Relaxed surfaces of MoTa (Pm-3m)

Miller indices refer to the conventional cell with roughly a = 3.2 Å. A slab's termination, or an adsorbate's site, needn't be the most stable one. Unless it was free, the lattice is the bulk crystal's, which may come from another functional.

A (110) slab (7 Mo and 7 Ta atoms), relaxed in r2SCAN:
14
Lattice="3.2152 0 0 0 4.5469 0 0 0 28.5408" pbc="T T F"
Mo 0 0 7.459
Ta 1.608 2.273 7.525
Ta 1.608 0 9.708
Mo 0 2.273 9.705
Mo 0 0 11.99
Ta 1.608 2.273 11.999
Ta 1.608 0 14.27
Mo 0 2.273 14.27
Ta 1.608 2.273 16.542
Mo 0 0 16.551
Ta 1.608 0 18.833
Mo 0 2.273 18.836
Ta 1.608 2.273 21.015
Mo 0 0 21.082

A (211) slab (12 Mo and 12 Ta atoms), relaxed in r2SCAN:
24
Lattice="4.5469 0 0 0 5.5688 0 0 0 29.3384" pbc="T T F"
Ta 0 2.675 7.632
Mo 0 5.506 7.583
Mo 2.273 3.707 8.732
Ta 2.273 0.918 8.758
Mo 0 1.854 10.062
Ta 0 4.64 10.058
Ta 2.273 2.778 11.395
Mo 2.273 5.558 11.385
Ta 0 0.926 12.697
Mo 0 3.712 12.695
Mo 2.273 1.859 14.013
Ta 2.273 4.645 14.016
Ta 0 2.78 15.322
Mo 0 5.566 15.326
Ta 2.273 0.931 16.641
Mo 2.273 3.713 16.643
Ta 0 4.648 17.944
Mo 0 1.867 17.953
Mo 2.273 0.003 19.277
Ta 2.273 2.786 19.281
Ta 0 0.938 20.581
Mo 0 3.718 20.607
Ta 2.273 4.75 21.706
Mo 2.273 1.919 21.755

A (210) slab (22 Mo and 22 Ta atoms), relaxed in r2SCAN:
44
Lattice="3.2152 0 0 0 14.3786 0 0 0 30.7165" pbc="T T F"
Ta 1.608 13.798 7.683
Mo 0 1.438 8.211
Mo 0 8.624 8.34
Ta 1.608 3.585 8.932
Ta 1.608 10.683 8.877
Mo 0 5.714 9.528
Mo 0 12.942 9.576
Ta 1.608 7.886 10.312
Ta 1.608 0.745 10.374
Mo 0 2.903 11.04
Mo 0 10.055 11.014
Ta 1.608 5.026 11.734
Ta 1.608 12.218 11.764
Mo 0 7.176 12.47
Mo 0 14.373 12.488
Ta 1.608 2.164 13.226
Ta 1.608 9.337 13.192
Mo 0 4.327 13.916
Mo 0 11.489 13.912
Ta 1.608 6.475 14.639
Ta 1.608 13.651 14.629
Mo 0 1.438 15.358
Mo 0 8.627 15.358
Ta 1.608 3.603 16.087
Ta 1.608 10.78 16.078
Mo 0 5.765 16.805
Mo 0 12.927 16.801
Ta 1.608 0.711 17.491
Ta 1.608 7.917 17.524
Mo 0 2.881 18.228
Mo 0 10.079 18.246
Ta 1.608 5.037 18.952
Ta 1.608 12.228 18.983
Mo 0 7.2 19.703
Mo 0 14.352 19.676
Ta 1.608 2.13 20.343
Ta 1.608 9.368 20.404
Mo 0 4.312 21.141
Mo 0 11.541 21.188
Ta 1.608 6.571 21.839
Ta 1.608 13.669 21.785
Mo 0 8.631 22.376
Mo 0 1.438 22.505
Ta 1.608 3.457 23.033

A (111) slab (8 Mo and 8 Ta atoms), relaxed in r2SCAN with the first 6 atoms held:
16
Lattice="4.5469 0 0 2.2735 3.9378 0 0 0 28.8221" pbc="T T F"
Mo 4.547 2.625 12.091
Ta 0 0 13.019
Mo 2.273 1.313 13.947
Ta 4.547 2.625 14.875
Mo 0 0 15.803
Ta 2.273 1.313 16.731
Ta 0 0 7.705
Mo 2.273 1.313 8.429
Ta 4.547 2.625 9.26
Mo 0 0 10.233
Ta 2.273 1.313 11.15
Mo 4.547 2.625 17.688
Ta 0 0 18.579
Mo 2.273 1.313 19.617
Ta 4.547 2.625 20.349
Mo 0 0 21.123
